Relaxed structures: amorphous SiO2/HfO2 with an oxide layer of 75% In and 25% Y

Each slab has the added oxide between SiO2 below and HfO2 above. Learned potentials melted, quenched and relaxed it. DFT then relaxed only its middle, for up to 12 steps.

A slab (Hf24In6O108Si24Y2), relaxed in r2SCAN:
164
Lattice="10.5 0 0 0 10.5 0 0 0 29" pbc="T T F"
O 4.016 4.548 5.486
O 1.372 5.433 5.605
O 9.2 5.596 5.558
O 5.059 8.904 5.567
O 6.581 5.103 5.692
O 3.246 7.139 5.666
O 7.426 7.683 5.731
O 5.934 2.507 5.85
O 7.062 10.428 5.804
O 2.529 9.743 5.944
O 8.515 2.015 5.953
O 0.161 3.307 6.126
Si 2.9 5.617 6.073
Si 7.759 6.128 6.14
Si 5.436 4.038 6.158
Si 3.629 8.592 6.237
Si 6.535 8.962 6.233
O 0.315 0.647 6.256
Si 0.003 4.905 6.279
Si 7.073 1.446 6.384
Si 9.963 1.967 6.656
Si 1.467 10.311 7.029
O 2.956 5.472 7.699
O 0.84 8.974 7.748
O 5.168 4.098 7.773
O 7.894 6.068 7.751
O 10.377 5.223 7.878
O 3.792 8.636 7.873
O 6.391 8.9 7.872
O 7.075 1.338 8.002
O 2.117 0.875 8.103
O 5.305 6.587 8.232
O 9.82 1.981 8.276
Si 4.356 5.309 8.497
O 4.625 1.343 8.582
Si 5.158 8.145 8.615
Si 9.157 5.873 8.731
Si 0.002 8.699 9.103
Si 3.172 1.258 9.245
O 9.685 7.334 9.23
O 9.522 9.996 9.18
Si 6.093 1.708 9.285
Si 9.774 1.023 9.604
O 6.585 3.19 9.764
O 8.729 4.846 9.848
O 2.605 2.621 9.983
O 4.099 5.387 10.079
O 5.12 7.972 10.235
O 3.128 0.038 10.317
O 1.029 8.824 10.356
O 0.738 1.01 10.558
Si 7.372 4.345 10.583
O 5.978 0.849 10.665
O 8.748 1.279 10.825
O 6.521 5.68 10.811
Si 5.065 6.449 10.951
Si 1.747 10.098 11.01
O 0.15 3.452 11.14
Si 1.499 2.559 11.187
O 8.038 3.75 11.933
Si 5.689 1.185 12.278
Si 8.723 0.92 12.43
Si 9.584 3.64 12.403
O 4.633 6.446 12.442
O 5.283 2.695 12.487
O 1.827 10.138 12.55
O 2.089 2.479 12.633
O 7.197 0.809 12.95
O 4.72 0.081 12.978
O 9.374 10.024 12.992
O 9.542 2.136 13.18
O 10.052 4.771 13.397
Y 4.923 4.598 13.566
O 2.441 5.442 13.845
O 3.317 8.459 14.138
O 6.014 8.625 14.121
In 0.813 9.613 14.143
O 6.797 5.34 14.222
Si 4.586 9.46 14.167
In 2.04 3.527 14.426
In 7.929 9.344 14.41
In 8.792 5.388 14.904
O 8.341 7.454 15.133
Hf 2.538 6.843 15.187
O 3.962 3.509 15.293
O 0.866 8.038 15.387
In 6.29 6.935 15.457
O 0.44 0.418 15.679
In 9.479 1.923 15.743
O 4.409 6.14 15.652
O 4.532 10.081 15.661
O 0.552 3.408 15.754
O 8.153 3.576 15.801
O 8.134 0.092 16.05
O 2.234 5.466 16.776
Hf 4.28 4.488 17.007
O 9.527 5.501 17.285
O 6.297 5.558 17.26
O 2.759 8.029 17.345
O 6.135 8.15 17.332
Y 0.948 9.47 17.402
Hf 4.335 9.444 17.52
Hf 0.81 4.258 17.643
O 9.575 2.803 17.724
O 5.925 3.118 17.702
Hf 7.799 4.223 17.739
O 9.439 8.481 17.677
O 2.691 3.22 17.801
Hf 7.67 9.551 17.802
O 2.935 0.222 17.968
O 5.811 0.106 18.172
O 0.638 0.633 18.844
O 4.239 5.769 18.806
O 8.055 0.627 18.94
O 0.871 5.853 19.013
Hf 6.069 6.827 19.002
Hf 9.598 6.95 18.951
Hf 2.458 1.769 19.119
Hf 6.154 1.794 19.148
Hf 2.587 6.985 19.092
O 7.864 5.859 19.18
Hf 9.638 1.712 19.365
O 0.813 3.132 19.539
O 7.803 3.112 19.538
O 0.916 8.309 19.472
O 4.361 8.296 19.458
O 7.658 8.351 19.508
O 4.317 2.268 19.703
O 2.574 4.921 21.127
O 6.076 4.922 21.127
O 9.574 4.921 21.126
O 2.573 10.173 21.139
O 6.076 10.172 21.137
O 9.572 10.173 21.142
O 2.574 2.392 21.326
O 6.071 2.393 21.327
O 9.572 2.394 21.328
O 2.574 7.647 21.331
O 6.073 7.646 21.33
O 9.574 7.646 21.332
Hf 0.824 3.507 21.608
Hf 4.323 3.506 21.61
Hf 7.822 3.508 21.609
Hf 0.824 8.761 21.623
Hf 4.324 8.759 21.621
Hf 7.823 8.76 21.622
Hf 2.573 0.924 22.721
Hf 6.073 0.921 22.72
Hf 9.572 0.925 22.722
Hf 2.573 6.168 22.713
Hf 6.073 6.169 22.713
Hf 9.573 6.167 22.713
O 0.823 2.069 23.138
O 4.322 2.067 23.141
O 7.821 2.069 23.139
O 0.823 4.873 23.083
O 4.324 4.872 23.084
O 7.826 4.874 23.083
O 0.823 7.313 23.142
O 4.322 7.313 23.143
O 7.821 7.314 23.142
O 0.824 10.127 23.098
O 4.327 10.125 23.095
O 7.821 10.127 23.098

A slab (Hf24In6O108Si24Y2), relaxed in r2SCAN:
164
Lattice="10.5 0 0 0 10.5 0 0 0 29" pbc="T T F"
O 4.233 2.712 5.139
O 6.726 3.791 5.069
O 1.91 1.123 5.528
O 9.252 4.657 5.565
O 4.84 5.424 5.732
Si 5.255 3.833 5.754
O 0.233 6.815 5.882
O 0.331 9.541 5.904
Si 3.357 1.663 6.055
Si 7.985 3.82 6.097
O 4.16 0.255 6.283
O 8.288 2.269 6.415
O 8.543 8.26 6.357
Si 10.364 5.351 6.52
Si 10.164 8.204 6.517
Si 1.011 0.326 6.63
O 1.026 4.237 6.663
O 6.202 9.382 6.756
O 4.175 7.852 6.889
Si 4.406 6.244 7.098
Si 4.647 9.438 7.136
O 10.489 1.35 7.335
O 2.946 2.609 7.336
O 5.408 3.419 7.35
Si 7.622 9.087 7.41
O 7.623 4.59 7.487
O 3.037 5.492 7.489
Si 8.918 1.454 7.653
Si 2.288 4.052 7.664
O 8.337 10.475 7.747
O 1.908 10.267 7.854
O 9.9 5.67 8.052
O 10.433 8.205 8.131
Si 6.268 4.406 8.34
O 5.475 5.844 8.307
O 4.267 9.809 8.677
O 7.386 8.302 8.795
O 8.599 2.178 9.051
Si 10.288 6.881 9.058
O 1.839 3.757 9.182
Si 2.766 10.191 9.22
O 6.752 3.893 9.797
O 2.612 1.121 9.922
O 1.133 6.684 9.911
O 9.209 7.273 10.219
O 2.316 9.009 10.247
Si 2.469 2.71 10.273
Si 7.97 2.901 10.31
Si 7.852 8.152 10.344
O 3.957 3.221 10.569
Si 1.877 7.636 10.982
O 7.984 9.655 11.038
O 7.108 1.791 11.133
O 9.198 3.479 11.15
O 6.865 7.265 11.265
O 1.363 2.767 11.445
O 3.105 6.681 11.464
Si 7.237 0.333 11.888
Si 0.028 3.375 12.12
In 5.169 3.466 12.101
O 6.685 4.779 12.341
O 1.044 8.023 12.352
O 5.747 10.474 12.361
Si 6.646 6.35 12.591
O 0.281 4.856 12.682
Si 3.562 6.126 12.898
O 5.066 6.743 13.109
O 3.63 4.57 13.249
O 10.229 2.318 13.325
O 7.848 0.759 13.373
O 5.053 2.386 13.852
O 7.402 6.862 13.922
O 2.679 6.9 14.042
Si 1.329 7.918 13.952
Hf 5.839 0.619 14.276
In 10.271 5.082 14.618
O 1.718 9.312 14.646
O 4.987 9.399 14.705
Hf 9.081 1.888 14.833
O 0.338 7.082 14.939
In 5.774 7.503 15.039
Y 3.496 3.21 15.285
O 8.912 3.753 15.344
O 1.592 4.396 15.538
O 7.36 0.578 15.786
In 3.27 9.718 15.863
O 4.324 1.129 16.028
O 10.232 1.182 16.203
In 2.502 6.12 16.166
O 4.341 4.887 16.376
O 3.956 7.617 16.376
O 6.981 8.36 16.492
Si 7.437 9.853 16.828
O 8.793 9.837 17.725
O 1.246 6.352 17.904
O 3.616 2.839 17.98
O 3.621 9.962 17.955
O 6.329 10.171 18.046
O 6.177 2.802 18.072
O 8.924 2.88 18.119
O 9.078 6.252 18.058
O 0.88 9.814 18.121
Hf 10.204 1.163 18.198
O 0.929 2.88 18.156
O 6.119 6.212 18.186
Y 5.091 8.179 18.221
Hf 4.776 1.204 18.285
Hf 5.028 4.472 18.263
In 10.182 8.056 18.26
Hf 10.064 4.511 18.477
O 3.433 4.833 19.479
Hf 7.524 2.795 19.635
Hf 2.29 2.858 19.592
Hf 7.574 6.348 19.614
O 3.389 7.982 19.566
Hf 2.258 9.836 19.594
O 8.733 1.014 19.747
Hf 2.195 6.417 19.725
O 3.439 1.11 19.821
O 8.664 8.142 19.758
Hf 7.601 9.861 19.752
O 8.674 4.589 19.927
O 0.953 1.111 20.028
O 6.138 1.116 20.091
O 6.165 4.5 20.095
O 0.888 4.633 20.08
O 0.91 8.077 20.122
O 6.211 8.162 20.11
O 2.067 2.857 21.76
O 7.317 2.859 21.76
O 2.065 6.347 21.762
O 7.316 6.349 21.762
O 2.063 9.848 21.758
O 7.313 9.853 21.756
O 10.036 9.851 21.948
O 4.79 2.849 21.96
O 10.038 2.851 21.954
O 4.787 6.347 21.961
O 10.037 6.35 21.958
O 4.785 9.845 21.954
Hf 0.651 1.101 22.24
Hf 5.899 1.097 22.242
Hf 0.654 4.6 22.244
Hf 5.904 4.599 22.248
Hf 0.65 8.1 22.241
Hf 5.899 8.097 22.244
Hf 3.315 2.847 23.347
Hf 8.565 2.849 23.344
Hf 3.314 6.345 23.349
Hf 8.565 6.35 23.347
Hf 3.312 9.843 23.345
Hf 8.564 9.849 23.34
O 2.017 1.101 23.714
O 7.268 1.103 23.713
O 2.02 4.6 23.722
O 7.271 4.603 23.723
O 2.017 8.097 23.717
O 7.269 8.104 23.715
O 4.457 1.092 23.767
O 9.709 1.097 23.765
O 4.463 4.595 23.774
O 9.713 4.598 23.767
O 4.458 8.097 23.772
O 9.71 8.103 23.766

A slab (Hf24In6O108Si24Y2), relaxed in r2SCAN:
164
Lattice="10.5 0 0 0 10.5 0 0 0 29" pbc="T T F"
O 2.177 1.953 5.029
O 4.917 3.121 5.291
O 10.025 1.533 5.447
O 7.594 2.522 5.543
O 1.139 9.95 5.549
O 7.888 10.375 5.676
Si 1.027 1.058 5.808
Si 3.613 2.255 5.802
O 4.228 0.771 5.976
Si 8.544 1.323 6.092
Si 6.32 3.353 6.128
O 6.665 4.953 6.136
O 7.317 7.693 6.073
O 0.892 7.412 6.288
O 9.104 5.886 6.409
O 3.289 8.769 6.427
O 0.946 4.78 6.63
Si 1.653 8.799 6.596
Si 7.544 6.204 6.716
Si 7.343 9.203 6.676
Si 0.102 6.146 6.938
Si 4.272 9.977 6.946
O 3.107 3.1 7.102
O 5.803 9.532 7.068
O 1.308 1.248 7.413
O 6.145 2.661 7.607
Si 2.081 4.221 7.637
O 8.712 1.345 7.737
O 3.034 5.487 7.993
O 8.376 9.32 7.956
O 1.35 9.315 8.138
O 3.615 0.023 8.331
O 7.179 6.339 8.295
Si 2.012 0.276 8.524
O 10.498 6.438 8.517
Si 8.544 0.18 8.86
Si 5.844 3.086 9.144
O 4.978 4.46 9.144
Si 4.078 5.769 9.137
O 4.903 7.148 9.072
O 1.645 3.913 9.22
O 7.092 0.356 9.598
Si 6.464 7.042 9.562
O 7.276 3.53 9.747
O 1.868 1.028 9.919
O 9.723 10.355 9.927
O 5.031 2.076 10.089
Si 10.105 6.279 10.083
O 7.08 8.395 10.149
O 8.848 5.367 10.415
O 3.142 5.896 10.479
Si 2.036 4.652 10.645
Si 6.343 9.809 10.647
O 10.04 7.762 10.685
O 6.446 5.974 10.777
Si 7.453 4.675 10.87
O 4.823 9.324 10.868
O 0.663 5.455 11.072
Si 10.196 9.311 11.1
O 1.295 9.573 11.444
Si 1.797 0.649 11.479
O 2.636 3.757 11.825
In 4.472 2.513 11.952
O 0.645 1.566 12.143
O 6.837 10.451 12.062
O 3.189 0.793 12.27
O 7.106 4.037 12.295
Y 3.926 7.916 12.263
O 9.397 9.581 12.442
O 4.903 6.024 13.184
O 1.863 6.436 13.236
O 8.583 6.065 13.294
Hf 10.444 5.578 13.421
O 5.739 8.522 13.432
Si 6.48 9.982 13.579
Si 0.336 2.064 13.661
O 10.369 3.626 13.77
Hf 6.753 5.394 13.841
O 4.39 3.038 13.889
In 3.306 4.902 13.959
Si 9.387 10 14.023
O 9.565 1.158 14.157
O 5.477 0.469 14.322
O 3.213 9.07 14.349
In 3.448 0.747 14.481
O 1.674 1.921 14.549
O 7.839 9.783 14.462
O 0.048 9.236 14.782
In 1.575 7.89 15.093
O 0.135 6.181 15.263
In 4.936 8.013 15.318
O 6.734 4.089 15.374
O 6.648 6.746 15.389
O 3.349 6.595 15.468
O 3.355 4.085 15.978
Y 8.544 2.766 16.273
O 3.588 1.509 16.462
Hf 5.162 3.003 16.511
O 6.735 1.707 16.601
In 1.756 2.849 16.602
O 10.444 1.888 16.682
O 8.7 4.79 17.164
Hf 6.999 5.98 17.214
O 1.534 7.476 17.206
Hf 3.339 5.794 17.332
Hf 10.327 6.023 17.308
O 8.649 7.362 17.322
O 5.012 7.488 17.308
O 1.46 4.825 17.489
O 5.237 4.853 17.477
O 1.661 10.232 17.884
O 5.163 10.22 17.95
O 8.655 10.255 17.888
Hf 6.924 0.747 18.422
Hf 10.397 0.769 18.408
Hf 3.411 0.7 18.451
O 5.049 2.342 18.485
O 1.766 2.191 18.628
O 8.566 2.236 18.558
Hf 1.634 8.391 19.035
Hf 8.658 8.4 19.033
O 6.845 6.717 19.144
Hf 5.163 8.414 19.088
O 3.294 6.683 19.178
O 10.404 6.74 19.206
O 10.4 9.355 19.445
O 3.383 9.336 19.478
O 6.921 9.352 19.471
O 3.381 4.074 20.086
O 6.89 4.069 20.091
O 10.377 4.059 20.093
O 6.815 1.516 20.336
O 10.379 1.513 20.33
O 3.465 1.499 20.352
Hf 1.632 3.085 20.528
Hf 5.13 3.082 20.521
Hf 8.628 3.063 20.506
O 1.615 7.497 20.95
O 5.116 7.496 20.944
O 8.629 7.493 20.948
Hf 3.386 5.962 21.146
Hf 6.891 5.96 21.146
Hf 10.386 5.959 21.148
O 1.635 4.974 21.645
O 5.136 4.976 21.643
O 1.619 10.067 21.626
O 5.125 10.069 21.614
O 8.619 10.063 21.629
O 8.635 4.97 21.654
Hf 3.366 0.668 22.163
Hf 6.868 0.668 22.175
Hf 10.365 0.666 22.174
O 1.625 2.004 22.328
O 5.124 2.004 22.331
O 8.626 2 22.346
Hf 5.123 8.404 22.75
Hf 1.622 8.399 22.755
Hf 8.625 8.396 22.756
O 3.376 7.149 22.887
O 10.376 7.145 22.893
O 6.876 7.151 22.884
O 3.378 9.59 23.466
O 6.865 9.589 23.475
O 10.371 9.586 23.475

A slab (Hf24In6O108Si24Y2), relaxed in r2SCAN:
164
Lattice="10.5 0 0 0 10.5 0 0 0 29" pbc="T T F"
O 7.251 0.693 5.295
O 0.292 7.362 5.326
O 4.544 0.043 5.379
O 9.718 9.804 5.411
O 3.735 7.748 5.52
O 1.915 9.595 5.451
O 0.119 4.393 5.744
O 5.562 2.706 5.769
Si 5.759 1.071 5.932
Si 0.486 8.895 5.895
Si 3.477 9.357 5.901
Si 8.717 0.44 6.027
O 9.642 1.796 6.025
O 4.323 5.068 6.025
Si 0.344 5.976 6.222
Si 3.5 6.407 6.482
Si 5.507 4.121 6.641
Si 10.071 3.192 6.738
O 1.92 6.02 6.7
O 6.832 5.11 6.772
O 9.479 6.137 7.152
O 5.866 0.78 7.528
O 8.721 3.647 7.503
O 0.529 8.757 7.53
O 3.595 9.379 7.529
O 8.28 10.356 7.498
Si 8.234 5.179 7.639
O 4.152 6.838 7.909
O 6.113 8.684 7.915
O 0.654 3.058 7.954
O 5.189 3.599 8.149
Si 6.819 10.139 8.182
Si 4.563 8.34 8.333
O 0.574 0.648 8.526
O 2.858 2.176 8.948
Si 0.458 9.596 8.902
Si 1.238 2.045 9.045
O 7.851 5.662 9.138
Si 4.138 3.141 9.322
O 9.6 9.217 9.693
O 3.446 4.584 9.75
O 4.34 8.836 9.841
O 7.128 10.233 9.815
O 1.662 9.113 9.919
O 5.459 6.404 10.064
O 5.006 2.416 10.435
Si 7.054 6.311 10.377
O 0.672 2.25 10.535
Si 4.046 5.786 10.634
Si 8.3 9.277 10.645
O 7.653 7.776 10.724
Si 2.984 8.622 10.698
O 8.479 2.191 10.785
O 2.981 6.992 10.929
In 6.638 1.551 11.243
Si 9.869 2.627 11.469
O 9.97 4.248 11.631
O 7.106 5.34 11.696
O 4.444 5.087 12.041
O 3.227 9.505 12.031
O 8.563 9.965 12.053
Si 5.907 4.734 12.621
O 5.645 0.309 12.652
O 6.183 3.148 12.89
O 10.085 1.992 12.953
Si 4.264 10.092 13.14
In 10.25 5.089 13.354
In 9.899 0.109 13.611
O 0.183 6.94 13.806
O 5.858 5.533 14.034
O 3.595 0.796 14.069
O 4.473 8.897 14.258
In 5.313 2.002 14.381
O 1.038 9.792 14.626
O 8.672 4.465 14.81
O 3.003 5.246 14.894
O 9.016 9.266 14.949
In 4.172 6.918 14.969
O 0.627 4.1 15.161
Hf 0.217 8.024 15.377
O 6.035 0.644 15.748
Hf 6.934 5.081 15.68
Y 2.876 10.037 15.849
O 6.052 3.313 15.949
Si 9.683 3.657 15.862
Si 2.111 4.427 15.939
O 6.087 7.183 15.877
O 2.303 7.786 15.887
Y 7.152 9.271 15.87
O 9.393 2.09 16.037
O 2.747 2.995 16.316
O 9.434 6.971 16.561
O 1.615 5.276 17.286
O 9.432 4.226 17.358
O 1.478 0.208 17.517
O 4.128 8.592 17.549
O 7.755 0.44 17.641
O 4.137 0.668 17.582
Hf 5.976 1.745 17.56
O 7.127 5.531 17.555
O 4.16 5.966 17.687
O 0.577 8.113 17.834
Hf 2.538 7.265 17.946
O 7.842 8.25 17.867
Hf 2.63 2.051 18.149
Hf 9.248 2.089 18.143
In 5.883 7.179 18.056
Si 9.444 7.545 18.142
O 0.704 2.654 18.153
O 4.618 3.042 18.413
O 7.382 2.917 18.478
Hf 0.703 4.474 19.126
Hf 7.896 4.71 19.208
O 9.47 6.197 19.226
Hf 0.838 9.82 19.211
Hf 4.237 9.874 19.233
Hf 4.107 4.729 19.289
Hf 7.697 9.798 19.308
O 9.508 8.73 19.434
O 2.51 8.682 19.479
O 5.93 8.705 19.502
O 5.957 0.739 19.577
O 9.549 0.722 19.634
O 2.458 3.537 19.569
O 2.39 6.033 19.663
O 2.548 0.733 19.771
O 9.495 3.559 19.763
O 5.994 5.702 19.76
O 0.743 4.873 21.357
O 4.242 4.872 21.355
O 7.74 4.874 21.358
O 0.744 10.124 21.354
O 4.241 10.12 21.356
O 7.74 10.123 21.353
O 7.741 2.15 21.549
O 0.743 2.15 21.55
O 0.741 7.399 21.548
O 4.242 7.396 21.55
O 7.741 7.398 21.549
O 4.242 2.147 21.55
Hf 2.491 1.033 21.841
Hf 5.991 1.033 21.84
Hf 9.492 1.036 21.837
Hf 2.49 6.282 21.838
Hf 5.99 6.282 21.841
Hf 9.491 6.284 21.841
Hf 0.743 3.619 22.941
Hf 4.242 3.618 22.939
Hf 7.742 3.619 22.94
Hf 0.743 8.869 22.937
Hf 4.242 8.867 22.939
Hf 7.742 8.869 22.937
O 2.492 4.91 23.312
O 5.989 4.91 23.313
O 9.491 4.912 23.314
O 2.491 10.159 23.313
O 5.992 10.16 23.312
O 9.491 10.162 23.306
O 2.492 2.469 23.367
O 5.992 2.469 23.366
O 9.492 2.471 23.365
O 2.491 7.718 23.363
O 5.992 7.719 23.366
O 9.492 7.722 23.365

A slab (Hf24In6O108Si24Y2), relaxed in r2SCAN:
164
Lattice="10.5 0 0 0 10.5 0 0 0 29" pbc="T T F"
O 6.674 5.241 5.315
O 9.338 4.465 5.455
O 8.583 6.984 5.544
O 5.724 2.921 5.559
O 5.652 0.36 5.688
O 0.932 2.723 5.831
O 3.814 4.537 5.77
O 0.122 8.522 5.786
O 7.84 9.416 5.782
Si 8.158 5.497 5.944
O 5.369 8.294 5.935
O 1.144 0.239 6.029
Si 5.435 4.437 6.013
O 3.397 1.702 6.122
O 3.029 6.829 6.151
Si 9.041 8.372 6.2
Si 5.002 1.686 6.305
Si 6.322 9.556 6.348
Si 0.051 3.935 6.409
Si 1.845 1.586 6.532
O 1.177 5.092 6.631
Si 1.333 9.261 6.633
Si 2.759 5.348 6.732
O 2.973 9.179 6.676
Si 4.019 7.942 6.767
O 5.596 4.886 7.576
O 8.157 5.403 7.572
O 5.412 1.902 7.85
O 9.838 3.473 7.804
O 8.956 8.503 7.822
O 6.14 9.698 7.966
O 1.737 1.59 8.151
O 4.577 7.365 8.203
O 0.969 8.95 8.19
O 3.217 5.222 8.315
Si 8.679 4.283 8.622
Si 4.744 5.787 8.629
Si 9.995 9.21 8.835
O 9.903 0.354 8.884
Si 6.405 2.099 9.101
O 7.448 3.324 9.08
O 7.308 0.728 9.458
Si 6.3 9.853 9.551
Si 1.505 1.965 9.728
O 9.15 5.303 9.787
O 5.659 5.662 9.918
O 9.96 8.129 10.073
O 10.474 2.311 10.193
O 4.917 10.227 10.21
O 2.389 3.209 10.285
Si 9.315 1.168 10.352
O 7.022 8.718 10.427
O 5.685 2.365 10.539
O 1.922 0.667 10.651
Si 9.605 6.616 10.661
O 8.279 2.167 11.292
O 0.422 6.071 11.384
O 9.531 0.054 11.548
O 3.924 4.981 11.502
Si 5.473 5.425 11.52
In 3.809 0.568 11.632
Si 6.807 2.713 11.709
O 8.414 6.938 11.721
Si 2.898 3.753 11.76
Si 7.124 7.892 11.843
O 6.593 4.3 11.991
O 5.861 6.888 12.107
In 0.938 10.184 12.317
O 3.695 2.476 12.42
O 1.726 4.288 12.738
O 2.837 9.624 12.785
Si 0.693 5.584 12.935
O 6.525 1.864 13.077
O 7.251 8.914 13.112
O 9.859 5.028 13.639
O 1.272 6.907 13.638
Y 8.379 0.55 13.749
O 4.661 4.717 13.985
O 0.064 0.364 14.064
In 5.067 2.784 14.269
Y 2.816 7.965 14.545
O 4.947 7.494 14.631
In 8.447 4.582 14.957
O 3.604 1.722 15.092
Hf 6.574 8.544 15.107
O 5.326 10.149 15.054
O 9.047 2.438 15.224
O 8.075 9.871 15.531
O 6.589 3.696 15.603
Hf 5.034 5.673 15.564
O 7.22 6.364 15.591
Si 4.039 0.337 15.753
O 3.052 6.219 15.827
O 2.75 9.816 15.783
In 0.294 1.351 15.86
In 7.86 2.671 17.151
O 8.916 4.71 17.243
O 6.636 8.265 17.209
O 4.189 0.538 17.38
O 6.701 0.962 17.393
O 9.325 0.955 17.444
O 4.439 4.849 17.351
O 1.416 0.965 17.528
O 1.476 7.958 17.498
O 9.203 8.115 17.549
Hf 7.97 6.544 17.618
O 1.408 4.48 17.706
O 3.974 8.023 17.654
Hf 7.936 9.882 17.733
Hf 2.636 6.128 17.818
Hf 2.649 9.629 17.929
O 6.622 3.012 18.843
Hf 10.433 4.674 18.945
O 6.463 6.232 18.863
Hf 5.374 1.078 18.972
Hf 5.342 8.058 19.036
Hf 0.052 0.903 19.082
Hf 5.239 4.422 19.103
Hf 0.129 8 19.05
O 6.513 9.775 19.243
O 9.749 2.793 19.432
O 1.181 6.313 19.386
O 9.158 6.314 19.408
O 1.25 9.723 19.397
O 4.126 2.732 19.518
O 3.956 6.224 19.531
O 3.989 9.811 19.54
O 9.212 9.864 19.471
O 5.184 1.031 21.168
O 10.435 1.039 21.172
O 5.178 4.534 21.163
O 10.429 4.548 21.169
O 5.185 8.029 21.171
O 10.437 8.053 21.18
O 2.655 1.037 21.364
O 7.905 1.038 21.368
O 2.649 4.537 21.355
O 7.901 4.543 21.362
O 2.655 8.04 21.367
O 7.907 8.042 21.375
Hf 3.765 2.788 21.645
Hf 9.014 2.792 21.649
Hf 3.769 6.286 21.646
Hf 9.019 6.292 21.659
Hf 3.77 9.788 21.651
Hf 9.023 9.792 21.663
Hf 1.181 1.041 22.757
Hf 6.431 1.035 22.756
Hf 1.181 4.541 22.752
Hf 6.427 4.536 22.751
Hf 1.187 8.042 22.762
Hf 6.432 8.035 22.759
O 5.13 2.787 23.121
O 10.381 2.799 23.123
O 5.134 6.28 23.124
O 10.388 6.296 23.132
O 5.135 9.784 23.129
O 10.387 9.8 23.143
O 2.325 2.791 23.174
O 7.572 2.788 23.174
O 2.331 6.287 23.173
O 7.577 6.285 23.183
O 2.33 9.792 23.18
O 7.577 9.789 23.185

A slab (Hf24In6O108Si24Y2), relaxed in r2SCAN:
164
Lattice="10.5 0 0 0 10.5 0 0 0 29" pbc="T T F"
O 9.456 5.36 5.205
O 6.75 5.894 5.227
O 4.896 7.964 5.201
O 4.37 0.25 5.502
O 0.571 7.324 5.502
O 1.628 4.806 5.588
O 2.514 9.02 5.603
O 4.18 5.397 5.659
Si 5.356 6.507 5.82
O 3.513 2.834 5.946
Si 0.357 5.767 5.941
Si 4.083 9.208 5.925
O 6.089 2.103 5.968
Si 8.049 5.33 6.032
O 0.042 10.028 5.955
Si 1.043 8.726 6.162
Si 4.574 1.642 6.319
Si 3.06 4.377 6.26
O 7.927 3.803 6.54
O 8.487 1.21 6.737
Si 7.349 2.369 6.949
Si 9.803 0.37 7.159
O 8.207 6.273 7.352
O 5.62 6.753 7.403
O 4.476 9.098 7.506
O 0.142 5.611 7.561
O 1.114 8.47 7.754
O 4.504 1.344 7.924
O 0.369 1.413 7.864
O 2.906 4.525 7.883
Si 4.758 7.742 8.34
O 9.441 9.755 8.288
O 6.78 2.412 8.485
Si 9.351 6.058 8.466
O 3.315 7.041 8.507
Si 0.017 8.71 8.912
Si 5.549 1.575 9.11
Si 2.901 5.581 9.118
O 9.524 7.455 9.242
O 1.083 3.388 9.295
Si 0.799 1.801 9.372
O 9.383 4.948 9.627
O 5.989 0.193 9.761
O 2.073 0.959 9.822
O 5.337 8.146 9.781
O 1.493 5.772 9.941
Si 0.41 4.576 10.146
O 3.951 4.989 10.214
O 4.734 2.394 10.251
O 0.827 8.892 10.311
O 10.085 1.677 10.46
Si 5.679 9.441 10.749
Si 4.486 3.779 11.142
In 3.16 1.158 11.469
O 0.163 4.022 11.632
O 6.923 9.053 11.614
O 8.215 2.913 11.735
O 5.899 4.191 11.709
O 4.367 9.923 11.69
Si 9.789 2.632 11.752
Si 0.732 8.597 11.924
O 3.426 3.148 12.201
Y 8.166 7.419 12.185
O 10.283 7.384 12.311
Si 7.284 3.994 12.532
O 0.165 10.001 12.492
O 7.942 5.423 12.635
O 2.044 8.234 12.876
O 10.4 1.996 13.094
O 2.296 0.816 13.38
Si 0.641 0.635 13.537
In 3.772 9.112 13.632
O 5.335 7.686 13.811
O 6.993 3.307 13.953
O 7.948 8.256 14.174
Y 2.991 3.04 14.584
Si 6.439 8.636 14.633
O 5.895 10.173 14.635
In 1.163 7.284 14.732
O 4.424 4.528 14.765
O 0.208 0.301 15.018
Si 7.438 3.819 15.428
O 3.086 6.955 15.374
Hf 4.965 6.175 15.526
O 10.222 6.157 15.539
O 6.961 5.4 15.597
O 3.47 9.464 15.63
O 1.384 3.698 15.685
O 9.015 3.717 15.692
In 8.291 7.004 16.002
O 6.3 7.974 16.112
O 3.685 1.81 16.282
Hf 4.864 0.234 16.365
O 6.65 2.895 16.467
O 1.165 8.492 16.536
Hf 0.006 4.41 16.83
O 9.215 8.618 16.892
Hf 10.298 10.321 16.864
Hf 3.106 8.03 17.282
O 4.577 6.369 17.547
O 8.785 0.866 17.677
O 1.433 0.638 17.78
O 1.516 6.089 17.752
O 9.017 6.139 17.844
O 5.805 1.031 17.93
O 4.368 9.483 17.962
Hf 0.075 7.514 18.139
In 2.791 2.313 18.17
Hf 7.431 2.385 18.22
O 9.073 3.615 18.445
O 1.166 3.608 18.476
O 2.045 8.433 18.935
O 3.66 3.996 19.141
O 6.659 4.068 19.124
O 10.27 9.251 19.069
Hf 5.131 5.426 19.385
Hf 1.89 5.15 19.529
Hf 8.451 5.186 19.541
O 6.877 9.174 19.504
Hf 5.424 10.379 19.536
Hf 1.506 10.31 19.634
In 8.593 10.314 19.609
O 3.334 0.95 19.867
O 6.991 1.334 20.046
O 10.459 6.217 19.956
O 6.88 6.387 20.026
O 10.463 1.019 20.14
O 3.453 6.383 20.072
O 1.681 5.186 21.682
O 5.188 5.187 21.684
O 8.681 5.183 21.686
O 1.681 10.436 21.682
O 5.19 10.436 21.683
O 8.681 10.434 21.686
O 1.68 2.459 21.875
O 5.183 2.461 21.876
O 8.68 2.459 21.882
O 1.682 7.711 21.874
O 5.185 7.711 21.878
O 8.683 7.71 21.88
Hf 3.432 1.347 22.166
Hf 6.931 1.343 22.171
Hf 10.43 1.344 22.169
Hf 3.433 6.597 22.166
Hf 6.933 6.594 22.17
Hf 10.431 6.595 22.168
Hf 1.682 3.931 23.264
Hf 5.183 3.93 23.266
Hf 8.681 3.93 23.269
Hf 1.684 9.181 23.264
Hf 5.186 9.181 23.267
Hf 8.684 9.18 23.269
O 3.431 5.223 23.636
O 6.931 5.221 23.643
O 10.43 5.223 23.64
O 3.433 10.473 23.634
O 6.933 10.47 23.645
O 10.432 10.472 23.641
O 3.43 2.783 23.69
O 6.929 2.78 23.696
O 10.432 2.782 23.693
O 3.433 8.033 23.691
O 6.934 8.029 23.695
O 10.435 8.032 23.692
